Relaxed structures: P-4m2 Ga2AsP(112) [zincblende (110)] on R3c BiAlO3(11-20)

1 cell of Ga2AsP(112) on 1 of BiAlO3(11-20), with [1-10] along [1-10-1]; the film is strained by −2.4% and −3.5% in the plane and +1.8% along its normal. The learned potential PET-MAD placed the film on the substrate, for up to three pairs of terminations. DFT then relaxed up to 6 Å on each side of the interface, with the rest of the substrate held and the rest of the film rigid, and the same atoms of each slab alone.

The interface (14 Al, 12 As, 14 Bi, 24 Ga, 42 O and 12 P atoms), relaxed in r2SCAN+rVV10:
118
Lattice="5.3878 0 0 0.0728 7.5934 0 0 0 56" pbc="T T F"
O 2.088 2.393 6.827
O 1.519 5.845 7.008
Bi 0.89 3.89 7.617
O 3.318 0.109 7.682
Bi 0.171 0.002 8.065
Al 3.016 1.836 8.213
Al 2.897 6.042 8.263
O 2.832 4.226 8.528
O 4.528 1.928 9.207
O 4.516 6.167 9.33
O 1.698 6.447 9.536
O 1.822 1.906 9.581
O 0.555 4.067 10.525
Al 0.255 2.152 10.697
Bi 2.764 3.925 10.829
Al 0.34 5.932 10.781
Bi 2.682 0.223 10.966
O 0.401 0.295 11.132
O 1.914 5.855 12.02
O 4.4 2.397 12.073
O 1.726 2.326 12.172
O 4.619 5.865 12.299
O 3.153 0.262 13.274
Bi 0.063 0.044 13.488
Al 3.023 2.116 13.488
Bi 0.099 3.841 13.488
Al 3.06 5.913 13.488
O 3.189 4.058 13.702
O 4.582 2.068 14.676
O 1.712 6.168 14.761
O 4.406 6.168 14.89
O 1.888 2.068 14.975
O 0.495 4.058 15.949
Bi 2.757 0.044 16.163
Al 0.329 2.116 16.163
Bi 2.793 3.841 16.163
Al 0.366 5.913 16.163
O 0.459 0.262 16.377
O 4.37 2.372 17.436
O 1.925 5.865 17.352
O 1.676 2.372 17.566
O 4.619 5.865 17.65
O 3.153 0.262 18.625
Bi 0.063 0.044 18.839
Al 3.023 2.116 18.839
Bi 0.099 3.841 18.839
Al 3.06 5.913 18.839
O 3.189 4.058 19.053
O 1.66 6.124 20.031
O 1.75 2.118 20.175
O 4.472 2.095 20.156
O 4.381 6.149 20.294
Bi 2.716 0.179 21.437
Bi 2.736 3.936 21.384
O 0.46 4.069 21.395
Al 0.336 2.11 21.569
Al 0.36 5.965 21.568
O 0.5 0.255 21.658
O 2.016 5.851 22.533
O 1.893 2.282 22.647
O 4.737 2.15 23.242
O 4.833 5.934 23.289
O 2.999 0.232 23.855
Al 3.105 5.911 23.939
Al 3.046 2.138 23.97
O 3.345 4.04 24.102
Bi 0.189 3.999 24.378
Bi 0.63 0.222 24.505
O 1.892 2.068 25.398
O 1.946 6.004 25.364
As 4.361 0.236 26.873
P 4.332 3.985 26.899
Ga 2.876 2.138 27.01
Ga 2.979 5.903 26.959
Ga 0.217 3.985 28.871
As 1.631 5.915 28.944
Ga 0.165 0.256 28.968
P 1.579 2.105 28.953
P 4.258 0.215 30.932
Ga 2.91 2.101 30.894
As 4.328 4.017 30.925
Ga 2.935 5.945 30.977
Ga 0.191 0.203 32.88
As 1.609 2.114 32.925
P 1.619 5.912 32.926
Ga 0.227 4.042 32.971
As 4.285 0.226 34.921
P 4.294 4.024 34.922
Ga 2.939 5.908 34.876
Ga 2.903 2.154 34.966
P 1.582 2.135 36.917
Ga 0.227 4.02 36.872
As 1.645 5.93 36.917
Ga 0.19 0.265 36.962
P 4.258 0.246 38.913
Ga 2.903 2.131 38.867
As 4.321 4.042 38.912
Ga 2.939 5.97 38.958
Ga 0.191 0.242 40.863
As 1.609 2.153 40.908
P 1.619 5.951 40.909
Ga 0.227 4.081 40.953
As 4.285 0.265 42.904
Ga 2.903 2.192 42.949
P 4.295 4.062 42.904
Ga 2.94 5.947 42.859
Ga 0.233 4.049 44.84
Ga 0.225 0.305 44.904
P 1.611 2.175 44.922
As 1.672 5.957 44.912
P 4.271 0.285 46.841
As 4.314 4.059 46.877
Ga 2.877 2.142 46.957
Ga 2.956 6.016 46.999
Ga 0.549 0.268 48.453
Ga 0.681 4.097 48.492
P 1.81 6.005 49.073
As 1.815 2.135 49.193

The strained slab of P-4m2 Ga2AsP(112) [zincblende (110)] alone (12 As, 24 Ga and 12 P atoms), relaxed in r2SCAN+rVV10:
48
Lattice="5.3878 0 0 0.0728 7.5934 0 0 0 35.84" pbc="T T F"
As 4.464 0.26 6.625
P 4.442 3.978 6.747
Ga 3.364 5.911 7.337
Ga 3.22 2.139 7.38
Ga 0.201 3.993 8.818
Ga 0.115 0.272 8.874
P 1.554 2.111 8.986
As 1.605 5.934 8.951
P 4.25 0.223 10.908
Ga 2.897 2.11 10.926
As 4.314 4.034 10.91
Ga 2.908 5.961 10.997
Ga 0.159 0.214 12.886
As 1.577 2.125 12.931
P 1.587 5.923 12.932
Ga 0.195 4.053 12.977
As 4.253 0.236 14.927
P 4.263 4.034 14.928
Ga 2.907 5.919 14.882
Ga 2.871 2.164 14.972
P 1.55 2.146 16.923
Ga 0.195 4.03 16.878
As 1.614 5.941 16.922
Ga 0.159 0.276 16.968
P 4.226 0.257 18.919
Ga 2.871 2.142 18.873
As 4.289 4.053 18.918
Ga 2.907 5.98 18.964
Ga 0.159 0.253 20.869
As 1.577 2.164 20.914
P 1.587 5.962 20.915
Ga 0.195 4.092 20.959
As 4.253 0.275 22.91
P 4.263 4.073 22.91
Ga 2.908 5.958 22.865
Ga 2.871 2.203 22.955
Ga 0.201 4.059 24.846
Ga 0.193 0.315 24.91
P 1.579 2.185 24.928
As 1.64 5.967 24.918
P 4.239 0.295 26.847
As 4.283 4.07 26.883
Ga 2.845 2.152 26.963
Ga 2.924 6.026 27.005
Ga 0.517 0.279 28.459
Ga 0.649 4.107 28.497
P 1.778 6.015 29.079
As 1.784 2.146 29.199

The interface (14 Al, 12 As, 14 Bi, 24 Ga, 42 O and 12 P atoms), relaxed in r2SCAN+rVV10:
118
Lattice="5.3878 0 0 0.0728 7.5934 0 0 0 56" pbc="T T F"
O 4.176 2.322 6.777
O 4.414 5.783 6.94
Bi 5.238 3.905 7.673
O 3.051 0.223 7.839
Bi 5.234 0.099 7.851
Al 3.12 2.039 8.239
Al 3.126 5.962 8.278
O 3.176 4.07 8.384
O 4.565 1.868 9.318
O 1.669 6.189 9.296
O 1.837 2.037 9.493
O 4.433 6.305 9.503
O 0.485 4.061 10.505
Al 0.309 2.127 10.714
Al 0.368 5.93 10.719
Bi 2.72 0.138 10.807
Bi 2.724 3.9 10.803
O 0.496 0.266 11.051
O 1.932 5.84 11.926
O 4.388 2.368 12.038
O 1.702 2.361 12.123
O 4.619 5.865 12.233
O 3.153 0.262 13.208
Bi 0.063 0.044 13.422
Al 3.023 2.116 13.422
Bi 0.099 3.841 13.422
Al 3.06 5.913 13.422
O 3.189 4.058 13.636
O 4.582 2.068 14.61
O 1.712 6.168 14.695
O 4.406 6.168 14.824
O 1.888 2.068 14.909
O 0.495 4.058 15.883
Bi 2.757 0.044 16.097
Al 0.329 2.116 16.097
Bi 2.793 3.841 16.097
Al 0.366 5.913 16.097
O 0.459 0.262 16.311
O 1.925 5.865 17.286
O 4.37 2.372 17.37
O 1.676 2.372 17.5
O 4.619 5.865 17.584
O 3.153 0.262 18.559
Bi 0.063 0.044 18.773
Al 3.023 2.116 18.773
Bi 0.099 3.841 18.773
Al 3.06 5.913 18.773
O 3.189 4.058 18.987
O 4.601 2.057 19.942
O 1.783 6.079 20.111
O 4.452 6.159 20.131
O 1.912 2.082 20.282
O 0.47 4.057 21.253
Bi 2.71 3.975 21.386
Bi 2.697 0.138 21.461
Al 0.317 2.088 21.457
Al 0.343 5.983 21.457
O 0.512 0.26 21.556
O 4.403 2.311 22.73
O 1.81 5.781 22.72
O 1.619 2.401 22.887
O 4.578 5.821 22.863
O 2.889 0.254 23.852
Al 3.062 2.136 23.916
Al 3.138 5.943 23.923
Bi 5.41 4.006 23.986
O 3.183 4.058 24.181
Bi 5.322 0.225 24.812
O 4.101 1.938 25.462
O 4.11 6.173 25.502
As 1.551 4.037 26.776
P 1.57 0.292 27.026
Ga 3.028 2.164 27.063
Ga 2.984 5.954 27.051
Ga 0.431 4.013 28.934
Ga 0.291 0.29 28.982
P 4.353 2.186 28.995
As 4.38 5.93 29.001
Ga 3.027 2.192 30.939
As 1.629 0.258 30.986
P 1.659 4.06 30.96
Ga 3.075 5.904 31.027
Ga 0.361 4.07 32.927
Ga 0.324 0.232 33.017
As 4.33 2.16 32.972
P 4.393 5.955 32.972
Ga 3.073 5.959 34.922
P 1.645 0.25 34.968
Ga 3.037 2.12 35.013
As 1.655 4.048 34.967
Ga 0.324 0.254 36.918
P 4.357 2.139 36.964
Ga 0.361 4.009 37.008
As 4.367 5.937 36.963
Ga 3.036 2.143 38.914
As 1.618 0.232 38.959
P 1.681 4.028 38.959
Ga 3.073 5.897 39.004
Ga 0.36 4.032 40.909
Ga 0.324 0.193 41
As 4.33 2.121 40.954
P 4.393 5.916 40.955
As 1.654 4.009 42.95
Ga 3.072 5.92 42.905
P 1.644 0.211 42.951
Ga 3.036 2.081 42.995
Ga 0.318 0.225 44.887
Ga 0.327 3.969 44.95
P 4.328 2.099 44.968
As 4.34 5.911 44.958
As 1.625 0.215 46.923
P 1.668 3.989 46.888
Ga 3.063 2.132 47.003
Ga 3.056 5.852 47.046
Ga 5.258 0.177 48.538
Ga 5.39 4.006 48.5
P 4.202 5.863 49.119
As 4.124 2.139 49.239

The interface (14 Al, 12 As, 14 Bi, 24 Ga, 42 O and 12 P atoms), relaxed in r2SCAN+rVV10:
118
Lattice="5.3878 0 0 0.0728 7.5934 0 0 0 56" pbc="T T F"
O 4.513 5.861 6.813
O 1.227 2.212 6.968
Bi 5.332 0.047 7.715
O 3.182 0.384 7.685
Bi 0.197 3.829 7.933
Al 2.711 2.104 8.007
O 3.005 3.985 8.028
Al 3.206 5.832 8.053
O 4.566 2.132 9.047
O 1.723 6.189 9.093
O 4.385 6.183 9.411
O 1.884 2.035 9.594
O 0.515 4.073 10.36
Bi 2.764 0.033 10.607
Al 0.294 2.102 10.598
Al 0.363 5.932 10.609
Bi 2.787 3.825 10.678
O 0.445 0.254 10.857
O 1.926 5.852 11.788
O 4.35 2.374 11.877
O 1.647 2.416 12.074
O 4.619 5.865 12.113
O 3.153 0.262 13.088
Bi 0.063 0.044 13.302
Al 3.023 2.116 13.302
Bi 0.099 3.841 13.302
Al 3.06 5.913 13.302
O 3.189 4.058 13.516
O 4.582 2.068 14.491
O 1.712 6.168 14.575
O 4.406 6.168 14.704
O 1.888 2.068 14.789
O 0.495 4.058 15.764
Bi 2.757 0.044 15.978
Al 0.329 2.116 15.978
Bi 2.793 3.841 15.978
Al 0.366 5.913 15.978
O 0.459 0.262 16.191
O 1.925 5.865 17.166
O 4.37 2.372 17.251
O 1.676 2.372 17.38
O 4.619 5.865 17.465
O 3.153 0.262 18.439
Bi 0.063 0.044 18.653
Al 3.023 2.116 18.653
Bi 0.099 3.841 18.653
Al 3.06 5.913 18.653
O 3.189 4.058 18.867
O 4.596 2.033 19.836
O 1.777 6.147 19.997
O 4.44 6.185 20.034
O 1.907 2.007 20.154
O 0.493 4.054 21.019
Bi 2.665 0.147 21.208
Bi 2.744 4.011 21.298
Al 0.32 2.132 21.375
Al 0.269 5.954 21.431
O 0.491 0.262 21.549
O 4.396 2.52 22.61
O 1.718 5.63 22.673
O 1.75 2.511 22.771
O 4.392 5.599 22.754
Al 3.12 1.916 23.713
O 2.976 0.209 23.823
Al 2.875 6.08 23.955
Bi 5.393 4.117 24.052
O 3.697 4.975 25.075
O 3.952 2.5 25.177
Bi 5.351 0.497 25.289
O 1.379 6.067 25.427
Ga 3.131 3.728 26.562
As 1.684 1.752 27
P 1.955 5.759 26.964
Ga 3.441 7.578 27.174
As 4.413 3.771 28.748
Ga 0.45 5.715 28.83
Ga 0.476 1.885 29.072
P 4.487 0.024 29.168
Ga 3.223 3.78 30.922
As 1.748 5.646 30.905
P 1.794 1.94 30.988
Ga 3.125 7.588 30.979
As 4.417 0 32.945
Ga 0.447 1.911 32.9
P 4.48 3.796 32.946
Ga 0.484 5.666 32.991
As 1.741 1.889 34.941
Ga 3.159 3.8 34.896
P 1.804 5.684 34.942
Ga 3.196 7.554 34.986
As 4.453 3.778 36.937
Ga 0.483 5.688 36.892
P 4.516 7.573 36.937
Ga 0.447 1.85 36.982
P 1.767 1.868 38.933
As 1.777 5.666 38.932
Ga 3.195 7.577 38.887
Ga 3.159 3.738 38.978
Ga 0.447 1.872 40.883
P 4.479 3.757 40.929
As 4.489 7.555 40.928
Ga 0.483 5.627 40.973
As 1.741 1.85 42.923
Ga 3.159 3.761 42.879
P 1.804 5.646 42.924
Ga 3.196 7.516 42.969
Ga 0.413 1.81 44.924
As 4.427 3.751 44.932
Ga 0.477 5.659 44.86
P 4.487 7.533 44.942
P 1.754 1.83 46.861
As 1.784 5.649 46.897
Ga 3.143 3.692 47.019
Ga 3.222 7.566 46.977
Ga 0.089 1.847 48.473
Ga 5.417 5.611 48.511
P 4.288 3.703 49.093
As 4.283 7.573 49.213
